Relaxed crystal structures

Zr3MnPd12 (P4/mmm), relaxed in r2SCAN:
{"group": "P4/mmm", "cell": {"a": 3.981, "c": 15.883}, "sites": [["Zr", "1a", 0, 0, 0], ["Zr", "2g", 0, 0, 0.2569], ["Mn", "1b", 0, 0, 0.5], ["Pd", "1c", 0.5, 0.5, 0], ["Pd", "1d", 0.5, 0.5, 0.5], ["Pd", "2h", 0.5, 0.5, 0.2505], ["Pd", "4i", 0, 0.5, 0.1253], ["Pd", "4i", 0, 0.5, 0.3766]]}

Zr4NiPd11 (Amm2), relaxed in r2SCAN:
{"group": "Amm2", "cell": {"a": 9.227, "b": 5.614, "c": 9.736}, "sites": [["Zr", "4c", 0.246, 0, 0], ["Zr", "2a", 0, 0, 0.3368], ["Zr", "2b", 0.5, 0, 0.6695], ["Ni", "2a", 0, 0, 0.8299], ["Pd", "4c", 0.2509, 0, 0.5029], ["Pd", "8f", 0.2461, 0.2521, 0.2536], ["Pd", "4d", 0, 0.2448, 0.5874], ["Pd", "2b", 0.5, 0, 0.1711], ["Pd", "4e", 0.5, 0.2541, 0.9167]]}

Zr4TcPd11 (I4/mmm), relaxed in r2SCAN:
{"group": "I4/mmm", "cell": {"a": 7.954, "c": 8.095}, "sites": [["Tc", "2a", 0, 0, 0], ["Zr", "8h", 0.2422, 0.2422, 0], ["Pd", "2b", 0, 0, 0.5], ["Pd", "4c", 0, 0.5, 0], ["Pd", "16n", 0, 0.2501, 0.2527]]}

Zr7Ni4Pd21 (P63/mmc), relaxed in r2SCAN:
{"group": "P6_3/mmc", "cell": {"a": 11.18, "c": 9.123}, "sites": [["Zr", "2a", 0, 0, 0], ["Zr", "6g", 0.5, 0, 0], ["Zr", "6h", 0.1641, 0.3282, 0.25], ["Ni", "2d", "2/3", "1/3", 0.25], ["Ni", "6h", 0.9181, 0.8362, 0.25], ["Pd", "6h", 0.4154, 0.8308, 0.25], ["Pd", "12j", 0.9145, 0.3265, 0.25], ["Pd", "12i", 0.247, 0, 0], ["Pd", "12k", 0.2504, 0.5008, -0.0023]]}
